Relaxed point defects in In2O3 (Ia-3)

Each is one defect in a periodic cell, named by the atoms that it adds and removes. Nearby atoms may have rearranged, and its site needn't be the most stable one. Unless it was free, the lattice is the bulk crystal's, which may come from another functional.

One O vacancy (In32O47, charge +2), loosely relaxed in r2SCAN:
79
Lattice="0 0 -10.1578 0 10.1578 0 10.1578 0 0" pbc="T T T"
In 2.534 9.815 -10.153
In 7.61 5.42 -10.149
In 5.084 2.551 -9.811
In 10.147 7.617 -9.815
O 9.062 1.562 -8.953
O 1.038 3.566 -9.002
O 6.631 3.881 -9.01
O 1.564 6.289 -9.04
O 6.183 6.66 -8.955
O 3.937 8.537 -9.022
O 8.587 8.953 -9.033
O 3.537 1.177 -8.866
O 6.288 1.107 -8.591
O 3.838 3.947 -8.583
O 8.951 6.188 -8.589
O 1.206 9.065 -8.572
In 2.39 2.592 -7.753
In 4.859 9.969 -7.79
In 7.638 2.535 -7.623
In 0.317 5.115 -7.61
In 5.39 5.093 -7.629
In 2.521 7.631 -7.624
In 7.643 7.583 -7.608
In 9.818 10.149 -7.616
O 1.306 1.137 -6.635
O 8.942 3.964 -6.632
O 3.878 6.26 -6.649
O 6.316 9.012 -6.644
O 6.074 3.401 -6.291
O 1.124 6.656 -6.272
O 9.062 8.58 -6.272
O 8.639 1.197 -6.192
O 1.589 3.868 -6.213
O 6.635 6.225 -6.196
O 3.578 9.131 -6.248
In 0.005 2.555 -5.392
In 5.102 7.619 -5.404
In 7.631 4.739 -5.067
In 2.545 5.437 -5.082
In 7.656 9.814 -5.068
In 2.415 0.235 -5.036
In 10.132 7.581 -4.724
In 5.18 2.612 -4.599
O 3.53 3.873 -3.985
O 8.579 6.274 -3.956
O 6.684 1.206 -3.947
O 1.099 1.531 -3.861
O 9.045 3.503 -3.868
O 3.963 6.657 -3.882
O 6.208 8.595 -3.89
O 1.541 8.897 -3.94
O 3.9 1.121 -3.757
O 6.319 4.007 -3.469
O 1.202 6.165 -3.51
O 8.961 9.035 -3.498
In 2.53 2.543 -2.568
In 5.428 10.149 -2.568
In 7.641 2.542 -2.505
In 4.739 5.099 -2.526
In 9.807 5.082 -2.527
In 2.526 7.594 -2.52
In 7.624 7.617 -2.531
In 0.325 10.124 -2.5
O 8.966 1.105 -1.557
O 1.197 3.948 -1.593
O 6.284 6.192 -1.569
O 3.868 9.087 -1.604
O 6.17 1.561 -1.205
O 3.953 3.49 -1.209
O 9.04 6.647 -1.192
O 1.12 8.585 -1.18
O 1.613 1.208 -1.101
O 8.58 3.881 -1.099
O 3.512 6.279 -1.121
O 6.642 8.962 -1.121
In 10.141 2.541 -0.369
In 5.095 7.607 -0.383
In 7.635 0.323 -0.011
In 2.509 4.763 -0.035

One O vacancy (In32O47, charge +1, atomic moments summing to 0.6 μB), relaxed in r2SCAN:
79
Lattice="0 0 -10.1578 0 10.1578 0 10.1578 0 0" pbc="T T T"
In 2.541 9.819 -10.153
In 5.086 2.548 -9.812
In 10.153 7.616 -9.816
O 9.06 1.563 -8.955
O 1.081 3.534 -8.971
O 6.642 3.882 -9.03
O 1.567 6.285 -9.041
O 6.192 6.657 -8.96
O 3.957 8.559 -8.997
O 8.593 8.954 -9.037
O 3.532 1.186 -8.917
O 6.291 1.108 -8.595
O 3.858 3.962 -8.589
O 8.957 6.187 -8.59
O 1.209 9.058 -8.577
In 2.469 2.583 -7.673
In 4.82 10.04 -7.724
In 7.635 2.536 -7.627
In 0.327 5.101 -7.611
In 5.402 5.093 -7.63
In 2.53 7.628 -7.623
In 7.641 7.594 -7.612
In 9.824 10.153 -7.616
O 1.275 1.127 -6.632
O 8.945 3.965 -6.638
O 3.879 6.242 -6.648
O 6.308 9.016 -6.649
O 6.118 3.44 -6.307
O 1.123 6.658 -6.274
O 9.058 8.584 -6.274
O 8.626 1.198 -6.196
O 1.573 3.878 -6.194
O 6.641 6.243 -6.197
O 3.559 9.085 -6.229
In 0 2.549 -5.397
In 5.096 7.62 -5.409
In 7.619 4.732 -5.073
In 2.543 5.432 -5.078
In 7.641 9.819 -5.074
In 2.452 0.275 -5.043
In 5.116 2.566 -4.698
In 10.137 7.592 -4.727
O 6.665 1.202 -3.959
O 3.513 3.872 -3.977
O 8.578 6.271 -3.961
O 1.092 1.542 -3.858
O 9.038 3.505 -3.872
O 3.963 6.656 -3.881
O 6.204 8.59 -3.887
O 1.549 8.918 -3.949
O 3.886 1.111 -3.671
O 6.283 3.968 -3.509
O 1.198 6.176 -3.508
O 8.957 9.037 -3.502
In 2.53 2.54 -2.558
In 5.424 10.151 -2.561
In 7.625 2.538 -2.523
In 4.737 5.082 -2.537
In 9.809 5.077 -2.533
In 2.529 7.602 -2.525
In 7.621 7.614 -2.537
In 0.326 10.134 -2.508
O 8.963 1.11 -1.559
O 1.196 3.955 -1.579
O 6.281 6.184 -1.577
O 3.872 9.071 -1.592
O 6.177 1.561 -1.205
O 3.957 3.492 -1.206
O 9.043 6.647 -1.197
O 1.12 8.587 -1.184
O 1.599 1.204 -1.101
O 8.582 3.876 -1.108
O 3.512 6.277 -1.121
O 6.646 8.956 -1.121
In 10.151 2.541 -0.353
In 5.091 7.608 -0.371
In 7.631 0.326 -0.009
In 2.522 4.752 -0.021
In 7.615 5.419 0

One In vacancy (In31O48, charge -3), loosely relaxed in r2SCAN:
79
Lattice="0 0 -10.1578 0 10.1578 0 10.1578 0 0" pbc="T T T"
In 7.581 0.357 -10.118
In 2.571 4.727 -10.136
In 7.627 5.425 -10.148
In 2.593 9.818 -10.106
In 5.064 2.453 -9.751
In 0.024 7.622 -9.802
O 3.32 1.391 -9.264
O 3.833 8.439 -9.071
O 8.6 8.958 -9.065
O 9.101 1.573 -8.951
O 1.109 3.528 -8.957
O 6.662 3.901 -9.048
O 1.565 6.266 -9.038
O 6.213 6.643 -8.972
O 6.341 1.164 -8.635
O 3.899 3.995 -8.577
O 8.959 6.209 -8.578
O 1.174 9.044 -8.58
In 9.818 0 -7.619
In 2.58 2.488 -7.635
In 7.588 2.496 -7.62
In 0.349 5.078 -7.619
In 5.444 5.079 -7.62
In 2.58 7.669 -7.603
In 7.589 7.661 -7.619
O 1.174 1.113 -6.658
O 8.958 3.949 -6.661
O 3.899 6.161 -6.661
O 6.341 8.992 -6.604
O 6.212 3.514 -6.267
O 1.109 6.628 -6.281
O 9.1 8.584 -6.288
O 8.6 1.2 -6.175
O 3.834 1.716 -6.168
O 1.566 3.89 -6.2
O 6.663 6.256 -6.19
O 3.32 8.766 -5.974
In 5.064 7.704 -5.488
In 0.024 2.534 -5.436
In 2.592 0.338 -5.132
In 7.628 4.732 -5.091
In 2.57 5.431 -5.103
In 7.581 9.801 -5.121
In 5.062 2.534 -4.752
In 0.032 7.637 -4.746
O 6.662 1.206 -3.974
O 8.606 6.276 -3.963
O 1.127 1.584 -3.889
O 9.054 3.511 -3.881
O 3.494 3.896 -3.931
O 3.999 6.641 -3.892
O 1.53 8.993 -3.919
O 6.182 8.574 -3.844
O 3.892 1.112 -3.47
O 6.284 3.967 -3.512
O 1.213 6.195 -3.514
O 8.938 9.047 -3.517
In 2.564 7.642 -2.567
In 0.334 -0.001 -2.54
In 5.438 -0.001 -2.541
In 2.564 2.515 -2.513
In 7.616 2.536 -2.54
In 4.733 5.079 -2.54
In 9.836 5.079 -2.54
In 7.616 7.621 -2.541
O 8.939 1.11 -1.563
O 1.213 3.962 -1.566
O 6.285 6.19 -1.569
O 3.893 9.046 -1.61
O 1.531 1.164 -1.16
O 6.183 1.582 -1.237
O 3.998 3.516 -1.189
O 3.495 6.261 -1.15
O 9.055 6.646 -1.2
O 1.127 8.572 -1.191
O 8.607 3.881 -1.118
O 6.662 8.952 -1.107
In 0.032 2.521 -0.336
In 5.062 7.623 -0.329

One In vacancy (In31O48, charge -2, atomic moments summing to 0.9 μB), loosely relaxed in r2SCAN:
79
Lattice="0 0 -10.1578 0 10.1578 0 10.1578 0 0" pbc="T T T"
In 7.597 0.337 -10.138
In 2.561 4.728 -10.141
In 2.588 9.799 -10.117
In 5.055 2.473 -9.765
In 0.023 7.614 -9.812
O 3.358 1.35 -9.227
O 3.849 8.448 -9.065
O 8.596 8.953 -9.063
O 9.066 1.572 -8.952
O 1.113 3.513 -8.953
O 6.655 3.873 -9.045
O 1.565 6.264 -9.041
O 6.21 6.627 -8.974
O 6.338 1.149 -8.613
O 3.893 3.986 -8.579
O 8.96 6.194 -8.589
O 1.17 9.04 -8.585
In 9.818 -0.001 -7.62
In 2.576 2.494 -7.62
In 7.603 2.517 -7.598
In 0.354 5.078 -7.619
In 5.429 5.078 -7.619
In 7.603 7.638 -7.642
In 2.578 7.663 -7.619
O 1.17 1.115 -6.654
O 3.894 6.171 -6.659
O 8.96 3.962 -6.65
O 6.339 9.006 -6.624
O 6.21 3.53 -6.265
O 1.114 6.644 -6.286
O 9.063 8.584 -6.288
O 8.597 1.203 -6.176
O 3.849 1.711 -6.174
O 1.564 3.893 -6.196
O 6.656 6.282 -6.194
O 3.361 8.808 -6.011
In 5.058 7.68 -5.472
In 0.023 2.542 -5.426
In 2.588 0.361 -5.122
In 7.625 4.743 -5.082
In 2.56 5.429 -5.097
In 7.598 9.822 -5.099
In 5.059 2.544 -4.745
In 0.025 7.636 -4.749
O 6.656 1.209 -3.963
O 8.604 6.281 -3.967
O 1.126 1.582 -3.882
O 9.051 3.514 -3.879
O 3.493 3.9 -3.93
O 3.99 6.646 -3.893
O 6.195 8.582 -3.873
O 1.548 8.988 -3.945
O 3.893 1.118 -3.468
O 6.284 3.968 -3.508
O 1.207 6.199 -3.517
O 8.951 9.048 -3.515
In 2.559 7.636 -2.566
In 0.346 0 -2.541
In 5.432 0 -2.54
In 2.558 2.521 -2.513
In 7.619 2.539 -2.536
In 4.733 5.079 -2.54
In 9.836 5.078 -2.54
In 7.62 7.618 -2.545
O 8.95 1.109 -1.566
O 1.208 3.959 -1.564
O 6.285 6.19 -1.573
O 3.893 9.04 -1.613
O 6.195 1.575 -1.207
O 3.99 3.512 -1.188
O 3.493 6.258 -1.151
O 9.051 6.644 -1.202
O 1.125 8.575 -1.2
O 1.547 1.168 -1.137
O 8.604 3.876 -1.114
O 6.657 8.948 -1.118
In 0.026 2.521 -0.332
In 5.059 7.614 -0.336
In 7.624 5.413 0.001

One interstitial O atom (In32O49, charge -2), loosely relaxed in r2SCAN:
81
Lattice="0 0 -10.1578 0 10.1578 0 10.1578 0 0" pbc="T T T"
In 7.63 5.411 -10.155
In 7.596 0.378 -10.145
In 2.406 9.887 -10.052
In 5.091 2.549 -9.819
In 0.016 7.593 -9.781
O 1.085 1.083 -9.075
O 3.684 1.167 -9.115
O 8.585 8.986 -9.066
O 8.791 1.722 -9.015
O 1.045 3.682 -8.991
O 6.601 3.925 -9.045
O 1.615 6.266 -9.046
O 6.187 6.674 -8.959
O 3.936 8.577 -8.937
O 3.839 3.929 -8.589
O 8.942 6.196 -8.574
O 6.269 1.113 -8.546
O 1.148 8.787 -8.437
In 9.889 0.106 -7.755
In 2.363 2.361 -7.798
In 7.569 2.572 -7.596
In 0.342 5.088 -7.609
In 5.381 5.082 -7.64
In 2.566 7.566 -7.586
In 7.635 7.653 -7.625
In 4.737 10.154 -7.623
O 8.941 3.996 -6.622
O 3.89 6.169 -6.612
O 6.282 9.043 -6.636
O 1.17 1.043 -6.476
O 3.931 1.57 -6.324
O 6.172 3.546 -6.272
O 9.056 8.608 -6.288
O 8.58 1.221 -6.225
O 1.573 3.836 -6.23
O 6.653 6.288 -6.201
O 1.116 6.598 -6.234
O 3.539 8.939 -6.163
In -0.001 2.536 -5.426
In 5.095 7.617 -5.403
In 2.552 0.339 -5.069
In 7.619 4.756 -5.066
In 2.522 5.378 -5.077
In 7.655 9.83 -5.105
In 5.084 2.519 -4.781
In 0.006 7.627 -4.748
O 6.677 1.2 -3.974
O 3.549 3.886 -3.989
O 1.587 8.939 -3.962
O 1.114 1.613 -3.892
O 9.045 3.522 -3.879
O 8.594 6.288 -3.946
O 3.961 6.65 -3.871
O 6.216 8.592 -3.871
O 3.927 1.113 -3.561
O 6.29 3.958 -3.51
O 1.203 6.184 -3.485
O 8.977 9.049 -3.512
In 0.381 0.013 -2.564
In 2.575 2.563 -2.591
In 5.413 0.004 -2.531
In 7.655 2.535 -2.526
In 4.758 5.092 -2.542
In 9.832 5.054 -2.506
In 2.538 7.633 -2.506
In 7.644 7.641 -2.518
O 8.989 1.093 -1.576
O 1.224 3.934 -1.583
O 6.29 6.213 -1.567
O 3.874 9.053 -1.55
O 1.725 1.144 -1.37
O 6.199 1.584 -1.219
O 3.999 3.537 -1.22
O 9.052 6.647 -1.184
O 1.095 8.581 -1.173
O 8.611 3.871 -1.106
O 3.525 6.279 -1.116
O 6.65 8.975 -1.11
In 0.11 2.404 -0.271
In 5.056 7.653 -0.329
In 2.538 4.733 -0.004

One interstitial O atom (In32O49, charge -1, atomic moments summing to 0.9 μB), loosely relaxed in r2SCAN:
81
Lattice="0 0 -10.1578 0 10.1578 0 10.1578 0 0" pbc="T T T"
In 7.625 5.418 -10.156
In 7.593 0.368 -10.147
In 2.502 9.845 -10.11
In 5.104 2.555 -9.825
In 0.007 7.604 -9.795
O 1.148 1.007 -9.07
O 3.689 1.171 -9.112
O 8.589 8.981 -9.061
O 8.851 1.685 -8.989
O 1.073 3.612 -8.992
O 6.616 3.918 -9.042
O 1.591 6.27 -9.04
O 6.19 6.669 -8.959
O 3.945 8.568 -8.942
O 6.287 1.113 -8.55
O 3.848 3.941 -8.593
O 8.951 6.197 -8.581
O 1.164 8.863 -8.465
In 2.438 2.4 -7.753
In 9.82 0.074 -7.696
In 7.575 2.569 -7.594
In 0.34 5.078 -7.614
In 5.39 5.082 -7.634
In 2.564 7.576 -7.587
In 7.63 7.636 -7.62
In 4.753 10.152 -7.623
O 8.946 3.989 -6.627
O 3.886 6.174 -6.622
O 6.286 9.038 -6.638
O 1.169 1.056 -6.53
O 3.937 1.561 -6.311
O 6.172 3.538 -6.272
O 1.113 6.61 -6.25
O 9.05 8.605 -6.286
O 8.577 1.221 -6.205
O 1.575 3.839 -6.231
O 6.65 6.284 -6.198
O 3.533 8.943 -6.174
In -0.001 2.542 -5.421
In 5.092 7.614 -5.405
In 2.551 0.334 -5.071
In 7.615 4.753 -5.069
In 2.525 5.387 -5.083
In 7.641 9.825 -5.093
In 5.077 2.526 -4.769
In 0.002 7.625 -4.746
O 6.663 1.201 -3.975
O 3.533 3.886 -3.986
O 8.59 6.287 -3.953
O 1.578 8.947 -3.958
O 1.121 1.591 -3.889
O 9.047 3.518 -3.878
O 3.96 6.648 -3.875
O 6.206 8.592 -3.872
O 3.906 1.119 -3.538
O 6.285 3.961 -3.511
O 1.201 6.187 -3.496
O 8.971 9.048 -3.51
In 0.364 0.01 -2.556
In 2.562 2.572 -2.579
In 5.417 0.007 -2.536
In 7.642 2.538 -2.536
In 4.753 5.092 -2.545
In 9.823 5.068 -2.519
In 2.538 7.625 -2.522
In 7.632 7.635 -2.527
O 8.979 1.098 -1.57
O 1.21 3.953 -1.577
O 6.287 6.207 -1.569
O 3.878 9.049 -1.565
O 1.659 1.201 -1.277
O 6.203 1.582 -1.217
O 3.99 3.534 -1.219
O 9.049 6.653 -1.19
O 1.109 8.599 -1.173
O 8.598 3.876 -1.11
O 3.517 6.285 -1.116
O 6.648 8.972 -1.112
In 0.039 2.464 -0.3
In 5.069 7.64 -0.336
In 2.543 4.739 -0.008

One interstitial In atom (In33O48, charge +3), loosely relaxed in r2SCAN:
81
Lattice="0 0 -10.1578 0 10.1578 0 10.1578 0 0" pbc="T T T"
In 5.123 2.564 -9.855
In 10.139 7.625 -9.846
O 3.448 1.205 -8.999
O 9.227 1.544 -8.967
O 1.165 3.444 -8.95
O 6.703 3.86 -9.048
O 1.545 6.291 -9.046
O 6.185 6.636 -8.973
O 3.986 8.573 -9.004
O 8.579 8.95 -9.011
In 1.295 1.292 -8.867
O 6.295 1.114 -8.617
O 3.946 4.017 -8.631
O 8.952 6.199 -8.605
O 1.194 9.223 -8.615
In 7.615 2.522 -7.604
In 0.309 5.122 -7.595
In 5.485 5.097 -7.617
In 2.557 7.611 -7.638
In 7.568 7.572 -7.625
In 4.759 10.135 -7.626
In 9.633 9.956 -7.419
In 2.9 2.902 -7.259
O 1.209 1.161 -6.714
O 8.964 3.928 -6.666
O 3.872 6.163 -6.678
O 6.269 9.031 -6.664
O 6.166 3.481 -6.29
O 1.113 6.702 -6.298
O 8.576 1.156 -6.175
O 4.019 1.528 -6.218
O 6.636 6.262 -6.187
O 8.94 8.46 -6.199
O 3.495 8.962 -6.231
O 1.529 3.943 -6.14
In 10.138 2.534 -5.401
In 5.071 7.604 -5.431
In 7.607 4.727 -5.091
In 2.544 5.484 -5.062
In 2.566 0.305 -5.037
In 7.564 9.772 -5.04
In 5.099 2.541 -4.676
In 10.148 7.596 -4.703
O 6.639 1.186 -3.977
O 3.483 3.868 -3.995
O 8.566 6.272 -3.986
O 1.556 8.949 -3.96
O 1.116 1.541 -3.867
O 9.033 3.495 -3.891
O 3.974 6.634 -3.896
O 6.174 8.564 -3.887
O 3.863 1.111 -3.458
O 6.265 3.97 -3.525
O 1.189 6.182 -3.522
O 8.946 9.042 -3.493
In 7.575 2.533 -2.592
In 4.729 5.069 -2.555
In 9.775 5.118 -2.597
In 2.536 7.566 -2.586
In 7.6 7.598 -2.561
In 5.459 10.145 -2.563
In 2.524 2.553 -2.546
In 0.315 10.135 -2.532
O 3.963 8.937 -1.7
O 8.953 1.147 -1.582
O 1.158 3.983 -1.585
O 6.275 6.171 -1.595
O 6.201 1.554 -1.21
O 3.931 3.493 -1.198
O 8.462 3.96 -1.221
O 9.045 6.666 -1.215
O 1.151 8.577 -1.209
O 3.498 6.266 -1.128
O 6.668 8.943 -1.117
O 1.546 1.192 -0.935
In 9.958 2.74 -0.527
In 5.121 7.561 -0.387
In 2.744 9.632 -0.205
In 7.628 0.313 -0.024
In 2.536 4.756 -0.023
In 7.599 5.456 -0.013

One interstitial In atom (In33O48, charge +1), loosely relaxed in r2SCAN:
81
Lattice="0 0 -10.1578 0 10.1578 0 10.1578 0 0" pbc="T T T"
In 5.117 2.56 -9.852
In 10.147 7.629 -9.838
O 6.698 3.863 -9.05
O 3.467 1.21 -9.012
O 9.186 1.554 -8.961
O 1.543 6.289 -9.048
O 6.182 6.636 -8.971
O 3.995 8.568 -9.004
O 8.576 8.948 -9.007
In 1.289 1.285 -8.874
O 1.156 3.464 -8.944
O 6.291 1.11 -8.618
O 3.943 4.029 -8.641
O 8.946 6.199 -8.6
O 1.2 9.183 -8.606
In 7.614 2.518 -7.609
In 0.308 5.115 -7.598
In 5.477 5.093 -7.619
In 2.553 7.613 -7.641
In 7.567 7.574 -7.626
In 4.759 10.135 -7.631
In 9.648 9.948 -7.408
In 2.889 2.889 -7.27
O 1.212 1.15 -6.695
O 8.957 3.933 -6.66
O 3.871 6.165 -6.675
O 6.271 9.029 -6.66
O 6.168 3.484 -6.291
O 1.111 6.696 -6.295
O 8.57 1.155 -6.168
O 4.032 1.518 -6.221
O 6.632 6.262 -6.185
O 8.933 8.451 -6.192
O 3.5 8.954 -6.225
O 1.519 3.94 -6.127
In 10.136 2.527 -5.4
In 5.068 7.608 -5.43
In 7.61 4.728 -5.093
In 2.543 5.474 -5.065
In 2.563 0.307 -5.045
In 7.567 9.774 -5.041
In 5.095 2.539 -4.686
In 10.155 7.6 -4.705
O 6.639 1.188 -3.979
O 3.487 3.868 -3.993
O 8.567 6.276 -3.984
O 1.561 8.944 -3.96
O 1.113 1.54 -3.869
O 9.031 3.499 -3.889
O 3.977 6.629 -3.896
O 6.178 8.564 -3.883
O 3.866 1.109 -3.464
O 6.265 3.973 -3.53
O 1.19 6.18 -3.523
O 8.95 9.044 -3.491
In 7.576 2.533 -2.593
In 4.732 5.065 -2.551
In 9.777 5.118 -2.594
In 2.536 7.565 -2.585
In 7.608 7.604 -2.553
In 5.457 10.152 -2.56
In 2.521 2.55 -2.547
In 0.323 10.143 -2.53
O 3.971 8.929 -1.709
O 8.95 1.152 -1.584
O 1.157 3.991 -1.589
O 6.279 6.174 -1.595
O 6.201 1.558 -1.215
O 3.936 3.498 -1.205
O 8.454 3.966 -1.228
O 9.047 6.668 -1.211
O 1.155 8.574 -1.212
O 3.502 6.269 -1.13
O 6.671 8.948 -1.115
O 1.556 1.197 -0.976
In 9.952 2.751 -0.51
In 5.122 7.564 -0.386
In 2.755 9.646 -0.213
In 7.631 0.32 -0.015
In 2.531 4.758 -0.024
In 7.602 5.454 -0.007

One interstitial In atom (In33O48, charge +2, atomic moments summing to 0.7 μB), loosely relaxed in r2SCAN:
81
Lattice="0 0 -10.1578 0 10.1578 0 10.1578 0 0" pbc="T T T"
In 5.119 2.562 -9.853
In 10.142 7.627 -9.841
O 3.458 1.208 -9.005
O 9.205 1.548 -8.964
O 6.7 3.862 -9.049
O 1.544 6.29 -9.047
O 6.184 6.637 -8.972
O 3.991 8.57 -9.004
O 8.579 8.949 -9.009
In 1.293 1.291 -8.869
O 1.157 3.455 -8.949
O 6.293 1.112 -8.617
O 3.944 4.023 -8.636
O 8.949 6.199 -8.602
O 1.197 9.203 -8.611
In 7.615 2.519 -7.607
In 0.308 5.117 -7.596
In 5.481 5.095 -7.619
In 2.554 7.613 -7.639
In 7.569 7.573 -7.626
In 4.759 10.135 -7.628
In 9.641 9.951 -7.412
In 2.897 2.896 -7.264
O 1.211 1.155 -6.704
O 8.96 3.93 -6.663
O 3.871 6.164 -6.676
O 6.271 9.029 -6.662
O 6.167 3.483 -6.29
O 1.112 6.698 -6.297
O 8.573 1.155 -6.171
O 4.026 1.523 -6.219
O 6.634 6.262 -6.186
O 8.936 8.455 -6.195
O 3.498 8.958 -6.228
O 1.524 3.941 -6.134
In 10.137 2.531 -5.401
In 5.069 7.606 -5.431
In 7.609 4.728 -5.092
In 2.543 5.479 -5.063
In 2.564 0.305 -5.042
In 7.566 9.774 -5.041
In 5.098 2.54 -4.68
In 10.153 7.598 -4.704
O 6.639 1.187 -3.977
O 3.485 3.868 -3.994
O 8.567 6.274 -3.985
O 1.559 8.946 -3.96
O 1.114 1.541 -3.868
O 9.032 3.497 -3.889
O 3.975 6.631 -3.897
O 6.176 8.564 -3.885
O 3.864 1.109 -3.461
O 6.265 3.972 -3.527
O 1.189 6.181 -3.522
O 8.948 9.042 -3.492
In 7.575 2.533 -2.592
In 4.731 5.067 -2.553
In 9.776 5.118 -2.595
In 2.536 7.565 -2.587
In 7.604 7.601 -2.557
In 5.457 10.149 -2.561
In 2.522 2.552 -2.546
In 0.319 10.14 -2.532
O 3.967 8.934 -1.704
O 8.951 1.149 -1.582
O 1.158 3.988 -1.587
O 6.277 6.173 -1.595
O 6.201 1.556 -1.212
O 3.933 3.496 -1.201
O 8.458 3.963 -1.224
O 9.046 6.667 -1.213
O 1.153 8.576 -1.21
O 3.5 6.268 -1.129
O 6.67 8.946 -1.116
O 1.551 1.194 -0.956
In 9.954 2.746 -0.52
In 5.122 7.563 -0.386
In 2.75 9.638 -0.208
In 7.629 0.317 -0.019
In 2.533 4.757 -0.023
In 7.6 5.455 -0.009

O in place of one In atom (In31O49, charge +1, atomic moments summing to 1.7 μB), loosely relaxed in r2SCAN:
80
Lattice="0 0 -10.1578 0 10.1578 0 10.1578 0 0" pbc="T T T"
In 2.567 9.823 -10.119
In 5.001 2.548 -9.832
In 0.03 7.591 -9.843
O 3.469 1.296 -9.154
O 8.578 8.919 -9.061
O 8.931 1.553 -8.974
O 1.079 3.492 -8.957
O 6.617 3.775 -9.035
O 1.566 6.276 -9.035
O 6.204 6.604 -8.973
O 3.87 8.463 -9.041
O 3.854 3.99 -8.605
O 8.964 6.142 -8.623
O 1.159 9.049 -8.584
O 6.287 0.855 -8.372
In 7.671 7.54 -7.665
In 2.532 2.5 -7.648
In 7.672 2.617 -7.574
In 0.367 5.078 -7.621
In 5.379 5.078 -7.62
In 2.531 7.655 -7.596
O 5.472 10.15 -7.626
In 9.782 10.157 -7.621
O 6.283 9.284 -6.858
O 1.157 1.11 -6.659
O 8.964 4.015 -6.618
O 3.855 6.168 -6.637
O 6.203 3.549 -6.268
O 1.08 6.662 -6.285
O 8.933 8.604 -6.267
O 8.577 1.237 -6.181
O 3.866 1.696 -6.198
O 1.567 3.881 -6.208
O 6.618 6.378 -6.205
O 3.462 8.861 -6.086
In 0.03 2.566 -5.4
In 5.002 7.613 -5.412
In 2.564 0.336 -5.122
In 7.605 4.771 -5.065
In 2.517 5.415 -5.079
In 7.693 9.897 -4.987
In 5.073 2.567 -4.719
In 10.155 7.627 -4.747
O 3.495 3.888 -3.962
O 8.585 6.288 -3.982
O 6.223 8.628 -4.007
O 1.567 8.962 -3.977
O 6.649 1.226 -3.9
O 1.131 1.563 -3.887
O 9.037 3.518 -3.87
O 3.957 6.641 -3.857
O 3.89 1.12 -3.499
O 6.275 3.975 -3.499
O 1.19 6.199 -3.517
O 8.98 9.044 -3.486
In 7.614 7.593 -2.576
In 0.389 0 -2.541
In 5.407 -0.001 -2.541
In 2.53 2.538 -2.544
In 7.612 2.564 -2.507
In 4.712 5.079 -2.543
In 9.826 5.078 -2.543
In 2.532 7.62 -2.539
O 8.98 1.113 -1.598
O 1.189 3.958 -1.567
O 6.275 6.182 -1.584
O 3.89 9.038 -1.582
O 3.956 3.518 -1.228
O 9.038 6.638 -1.215
O 1.132 8.594 -1.197
O 6.651 8.929 -1.182
O 1.567 1.195 -1.106
O 6.223 1.527 -1.073
O 8.585 3.869 -1.102
O 3.496 6.27 -1.123
In 5.074 7.59 -0.362
In 10.154 2.529 -0.337
In 7.694 0.259 -0.097
In 2.516 4.743 -0.006
In 7.606 5.385 -0.018

O in place of one In atom (In31O49, charge -1), loosely relaxed in r2SCAN:
80
Lattice="0 0 -10.1578 0 10.1578 0 10.1578 0 0" pbc="T T T"
In 2.532 4.725 -10.15
In 2.607 9.799 -10.1
In 5.003 2.488 -9.788
In 0.043 7.586 -9.831
O 3.444 1.298 -9.165
O 3.836 8.395 -9.082
O 8.599 8.916 -9.069
O 8.976 1.55 -8.966
O 6.628 3.772 -9.041
O 1.562 6.253 -9.03
O 6.215 6.584 -8.973
O 1.094 3.482 -8.949
O 3.87 3.989 -8.595
O 8.964 6.144 -8.613
O 1.157 9.036 -8.58
O 6.376 0.906 -8.394
In 7.649 7.57 -7.674
In 2.566 2.473 -7.631
In 7.649 2.569 -7.563
In 0.371 5.072 -7.616
In 5.396 5.07 -7.62
In 2.575 7.672 -7.604
In 9.802 10.147 -7.616
O 5.543 0.054 -7.536
O 6.384 9.241 -6.822
O 1.153 1.104 -6.655
O 8.96 3.997 -6.623
O 3.875 6.152 -6.642
O 6.212 3.556 -6.263
O 1.1 6.66 -6.287
O 8.978 8.582 -6.272
O 8.598 1.222 -6.167
O 1.558 3.89 -6.202
O 6.631 6.371 -6.195
O 3.821 1.756 -6.148
O 3.445 8.842 -6.06
In 0.04 2.553 -5.403
In 5.007 7.652 -5.445
In 2.603 0.342 -5.133
In 7.604 4.764 -5.068
In 2.536 5.417 -5.087
In 7.659 9.869 -5.03
In 5.041 2.559 -4.73
In 0.016 7.633 -4.748
O 8.593 6.28 -3.976
O 6.22 8.604 -3.971
O 1.551 8.977 -3.964
O 6.648 1.216 -3.92
O 1.129 1.568 -3.877
O 9.034 3.512 -3.871
O 3.474 3.901 -3.92
O 3.977 6.64 -3.876
O 3.894 1.116 -3.457
O 6.27 3.964 -3.498
O 1.191 6.194 -3.518
O 8.962 9.038 -3.492
In 2.543 7.628 -2.562
In 7.61 7.593 -2.563
In 2.541 2.513 -2.517
In 7.608 2.545 -2.513
In 4.707 5.07 -2.538
In 9.83 5.07 -2.539
In 0.378 10.147 -2.537
In 5.415 10.147 -2.539
O 8.961 1.1 -1.586
O 1.189 3.945 -1.56
O 6.272 6.174 -1.578
O 3.895 9.024 -1.619
O 3.974 3.5 -1.2
O 3.474 6.239 -1.157
O 9.036 6.628 -1.207
O 1.133 8.571 -1.197
O 6.648 8.921 -1.155
O 1.551 1.164 -1.111
O 6.22 1.531 -1.099
O 8.591 3.859 -1.103
In 0.013 2.507 -0.33
In 5.042 7.579 -0.348
In 7.657 0.265 -0.046
In 7.607 5.376 -0.009
